Relaxed point defects in CdZn3S4 (P-43m)

Each is one defect in a periodic cell, named by the atoms that it adds and removes. Nearby atoms may have rearranged, and its site needn't be the most stable one. Unless it was free, the lattice is the bulk crystal's, which may come from another functional.

One interstitial Co atom (Cd6CoS24Zn18, charge -3, atomic moments summing to 1.8 μB), loosely relaxed in r2SCAN:
49
Lattice="-5.5112 -5.5112 5.5112 -5.5112 5.5112 5.5112 -5.5112 0 -11.0225" pbc="T T T"
S -6.876 1.414 -7.11
Zn -8.265 2.605 -5.661
Cd -5.351 0.102 -5.607
Zn -7.979 -2.764 -5.544
Cd -10.93 -0.242 -5.484
S -10.072 -2.953 -4.408
S -6.859 -1.189 -4.052
S -9.578 1.395 -4.139
Co -8.395 -4.016 -3.41
Zn -11.041 2.741 -2.906
Zn -5.53 -2.657 -2.76
Zn -8.345 0.006 -2.667
Zn -2.553 0.035 -2.661
Zn -5.357 2.527 -2.69
Zn -11.156 -2.329 -2.532
S -12.477 1.433 -1.737
S -7.151 -3.832 -1.493
S -15.118 -1.402 -1.401
S -3.995 -1.402 -1.448
S -6.909 1.385 -1.342
S -9.603 3.773 -1.279
S -9.748 -1.104 -1.179
Zn -8.365 -2.53 0.014
Cd -5.455 -0.067 0.074
Zn -8.248 2.59 0.162
Cd -11.92 0.538 0.728
Cd -15.745 -0.015 0.757
S -12.22 -1.996 1.3
S -4.062 1.498 1.423
S -6.903 4.053 1.441
S -9.371 -4.129 1.461
S -6.946 -1.411 1.539
S -9.579 1.407 1.603
Zn -13.935 -0.841 2.405
Zn -2.673 0.01 2.559
Zn -5.508 -2.756 2.833
Zn -8.253 0.007 2.844
Zn -5.482 2.784 2.807
S -3.919 -1.382 3.88
S -9.606 -1.464 4.092
S -6.87 1.4 4.12
S -6.792 -4.122 4.207
Cd -11.221 0.072 5.317
Zn -8.199 -2.771 5.481
Zn -8.223 2.746 5.481
S -9.749 1.518 6.8
S -6.88 4.122 6.78
S -7.224 -1.265 6.954
Zn -8.513 0.13 8.202

One interstitial Co atom (Cd6CoS24Zn18, charge -2, atomic moments summing to 1.1 μB), loosely relaxed in r2SCAN:
49
Lattice="-5.5112 -5.5112 5.5112 -5.5112 5.5112 5.5112 -5.5112 0 -11.0225" pbc="T T T"
S -6.877 1.442 -7.075
Zn -8.127 -2.555 -5.615
Cd -5.374 0.094 -5.588
Zn -8.275 2.629 -5.632
Cd -10.987 -0.146 -5.514
S -10.057 -3.043 -4.435
S -6.874 -1.247 -4.056
S -9.591 1.4 -4.105
Co -8.4 -4.052 -3.389
Zn -11.077 2.669 -2.802
Zn -5.462 -2.621 -2.729
Zn -8.339 -0.009 -2.67
Zn -2.54 0.047 -2.682
Zn -5.319 2.517 -2.693
Zn -11.134 -2.34 -2.556
S -7.099 -3.88 -1.586
S -12.575 1.449 -1.557
S -3.966 -1.376 -1.434
S -6.903 1.379 -1.369
S -9.643 3.755 -1.26
S -9.736 -1.128 -1.193
Zn -8.335 -2.574 -0.05
Cd -5.449 -0.045 0.078
Zn -8.229 2.595 0.14
Cd -15.738 -0.076 0.735
Cd -11.854 0.478 0.712
S -9.359 -4.131 1.426
S -12.234 -1.954 1.357
S -4.036 1.521 1.404
S -6.899 4.061 1.415
S -6.957 -1.423 1.494
S -9.607 1.412 1.57
Zn -13.971 -0.857 2.475
Zn -2.655 0.058 2.563
Zn -5.532 -2.763 2.812
Zn -8.28 -0.018 2.81
Zn -5.487 2.777 2.771
S -3.987 -1.303 3.852
S -9.582 -1.479 4.091
S -6.907 1.417 4.064
S -4.113 4.082 4.11
S -6.78 -4.132 4.2
Cd -11.173 0.071 5.318
Zn -8.154 -2.758 5.478
Zn -8.196 2.762 5.485
S -9.708 1.518 6.821
S -6.856 4.09 6.857
S -7.175 -1.249 6.98
Zn -8.52 0.101 8.238

One interstitial Co atom (Cd6CoS24Zn18, atomic moments summing to 1.1 μB), loosely relaxed in r2SCAN:
49
Lattice="-5.5112 -5.5112 5.5112 -5.5112 5.5112 5.5112 -5.5112 0 -11.0225" pbc="T T T"
S -9.531 -1.454 -6.993
S -6.952 1.4 -6.975
Zn -8.243 -2.822 -5.616
Cd -5.483 -0.044 -5.563
Cd -10.991 -0.056 -5.527
Zn -8.257 2.671 -5.545
S -9.831 -4.029 -4.136
S -9.552 1.399 -4.08
S -12.437 4.034 -4.072
S -6.905 -1.438 -3.99
Co -8.007 -3.396 -3.275
Zn -2.682 0.008 -2.796
Zn -10.974 2.726 -2.797
Zn -5.451 2.658 -2.768
Zn -11.091 -2.698 -2.73
Zn -8.264 -0.003 -2.71
S -15.033 -1.485 -1.484
S -12.441 1.422 -1.529
S -9.531 4.017 -1.463
S -6.89 -3.912 -1.392
S -9.629 -1.401 -1.402
S -3.944 -1.412 -1.436
S -6.921 1.421 -1.432
Zn -8.279 -2.692 0.034
Cd -5.478 -0.049 -0.015
Zn -8.215 2.734 -0.002
Cd -11.101 0.068 0.084
S -9.537 -4.119 1.405
S -12.401 -1.61 1.395
S -4.038 1.425 1.415
S -6.906 4.052 1.421
S -6.925 -1.434 1.471
S -9.52 1.446 1.455
Zn -5.474 -2.765 2.739
Zn -13.718 -0.182 2.652
Zn -2.726 -0.014 2.712
Zn -5.472 2.729 2.727
Zn -8.225 -0.005 2.766
Zn -10.868 2.788 2.785
S -6.928 -4.059 4.034
S -9.554 -1.478 4.025
S -6.911 1.434 4.06
Cd -11.015 -0.032 5.434
Cd -5.542 5.4 5.399
Zn -8.248 -2.777 5.485
Zn -8.22 2.73 5.51
S -6.994 -1.429 6.925
S -9.589 1.439 6.906
Zn -8.283 0.012 8.206

One interstitial Co atom (Cd6CoS24Zn18, charge +2, atomic moments summing to 2.7 μB), relaxed in r2SCAN:
49
Lattice="-5.5112 -5.5112 5.5112 -5.5112 5.5112 5.5112 -5.5112 0 -11.0225" pbc="T T T"
S -6.953 -1.445 -9.543
S -7 1.411 -6.924
Zn -8.264 -2.765 -5.662
Cd -5.425 0.059 -5.58
Zn -8.302 2.75 -5.512
S -9.578 -4.086 -4.06
S -6.93 -1.466 -4.058
S -9.589 1.44 -4.074
Zn -11.194 -2.77 -2.751
Zn -11.018 2.746 -2.776
Co -8.251 -2.78 -2.739
Zn -2.71 -0.008 -2.716
Zn -8.256 0.134 -2.742
Zn -5.495 2.744 -2.718
S -15.071 -1.448 -1.452
S -12.442 1.415 -1.475
S -6.937 -4.097 -1.426
S -9.583 -1.468 -1.429
S -4.018 -1.441 -1.405
S -6.922 1.441 -1.415
S -9.576 4.002 -1.417
Cd -5.48 -0.011 0.025
Zn -8.216 2.741 0.022
Cd -11.082 0.059 0.087
Zn -8.252 -2.773 0.177
S -12.445 -1.508 1.436
S -9.517 1.408 1.441
S -9.582 -4.106 1.502
S -6.923 -1.439 1.474
S -4.064 1.45 1.457
S -6.955 4.06 1.469
Zn -2.782 -0.003 2.74
Zn -5.504 -2.774 2.766
Zn -13.77 -0.17 2.76
Zn -8.218 -0.008 2.796
Zn -10.834 2.739 2.777
Zn -5.505 2.735 2.767
S -6.948 -4.048 4.086
S -9.561 -1.448 4.055
S -4.079 -1.44 4.053
S -6.939 1.446 4.08
Cd -5.593 5.411 5.431
Zn -8.286 -2.772 5.518
Cd -5.518 -0.014 5.507
Zn -8.224 2.737 5.531
Cd -10.913 -0.101 5.618
S -6.983 -1.439 6.942
S -9.564 1.465 6.966
Zn -8.281 -0.002 8.255

One interstitial Co atom (Cd6CoS24Zn18, charge +4, atomic moments summing to 4.3 μB), relaxed in r2SCAN:
49
Lattice="-5.5112 -5.5112 5.5112 -5.5112 5.5112 5.5112 -5.5112 0 -11.0225" pbc="T T T"
S -6.971 1.393 -6.987
Zn -8.287 -2.566 -5.53
Cd -5.521 -0.007 -5.497
Zn -8.278 2.571 -5.522
S -9.52 -4.188 -4.174
S -6.944 -1.462 -4.068
S -9.594 1.39 -4.062
Zn -10.887 2.875 -2.904
Zn -8.228 -0.018 -2.778
Zn -2.809 -0.022 -2.778
Zn -11.186 -2.638 -2.64
Zn -5.324 2.579 -2.605
S -6.938 -4.056 -1.46
S -9.526 -1.531 -1.527
S -4.094 -1.435 -1.458
S -6.975 1.469 -1.487
S -12.56 1.329 -1.361
S -9.595 4.037 -1.425
S -15.027 -1.354 -1.347
Zn -8.219 -2.772 0.012
Co -13.792 0.011 -0.016
Cd -10.744 -0.041 -0.019
Cd -5.524 0.001 -0.016
Cd -0.313 -0.04 -0.009
Zn -8.237 2.754 0.002
S -12.559 -1.352 1.324
S -9.57 -4.066 1.398
S -6.958 -1.434 1.425
S -6.981 4.092 1.43
S -9.542 1.47 1.458
S -4.078 1.471 1.457
Zn -5.717 2.589 2.583
Zn -5.563 -2.768 2.73
Zn -8.246 -0.015 2.733
Zn -11.007 2.752 2.746
Zn -2.828 -0.012 2.752
Zn -13.768 -0.02 2.938
S -7.027 -4.051 4.018
S -4.114 -1.463 4.031
S -9.578 -1.417 4.047
S -6.994 1.447 4.08
Zn -8.323 -2.762 5.474
Cd -11.031 -0.023 5.497
Cd -5.532 -0.008 5.462
Zn -8.342 2.743 5.469
S -6.971 -1.473 6.906
S -9.624 1.459 6.94
S -7.039 3.98 7.015
Zn -8.306 -0.019 8.057
